Mg4Cu5Zn (P4/mmm)

The starting structure is a guess, made by putting other elements into a known structure and scaling its cell.

r2SCAN: meta-GGA DFT (our DFT code), gave the structure
PBEsol: plane-wave DFT (our DFT code), relaxed for itself
SevenNet-0: machine-learned potential, relaxed for itself

Computing times, on virtual CPUs of a shared AMD EPYC server
Method | k-points | One run
r2SCAN (our DFT code) | 11×11×2 | 45 s on 1 CPU
r2SCAN (VASP) | 11×11×2 | not given
PBEsol (our DFT code) | 11×11×2 | 30 s on 1 CPU
r2SCAN (our DFT code, second run) | 11×11×2 | 37 s on 1 CPU
HSE06 (our DFT code) | 10×10×2 | 42 s on 6 CPUs
HSEsol (our DFT code) | 10×10×2 | 44 s on 6 CPUs
SevenNet-0 | n/a | under 1 s on 1 CPU
One run is the wall time to compute the 10-atom cell from scratch, at fixed geometry with those k-points, plus any analysis of its bands, orbitals and charges, which differs between methods.

The density of states is a broadened average over interpolated bands, and can be 20% or more from the value at the Fermi level itself.

The crystal is tetragonal (P4/mmm). Its primitive cell in POSCAR format:
Mg4Cu5Zn
1.0
3.09 0 0
0 3.09 0
0 0 15.2756
Mg Cu Zn
4 5 1
Direct
0 0 0.1028
0 0 0.8972
0 0 0.3083
0 0 0.6917
0.5 0.5 0
0.5 0.5 0.2058
0.5 0.5 0.7942
0.5 0.5 0.4144
0.5 0.5 0.5856
0 0 0.5

Property | r2SCAN | PBEsol | SevenNet-0
Formation energy (eV/atom) | −0.073 | −0.070 | −0.095
Volume per atom (Å³) | 14.59 | 14.45 | 15.02
Bulk modulus (GPa) | n/a | 84 | 78
Density of states at E_F (states/eV per atom) | 0.26 | 0.27 | n/a
Highest phonon at Γ (cm⁻¹) | n/a | 287 | 272

It has no band gap in r2SCAN. It has none in HSE06 or HSEsol either.

At 0 K, PBEsol finds no imaginary vibration at the zone centre, though SevenNet-0 finds it unstable, with imaginary vibration in a supercell of 40 atoms (down to 27i cm⁻¹).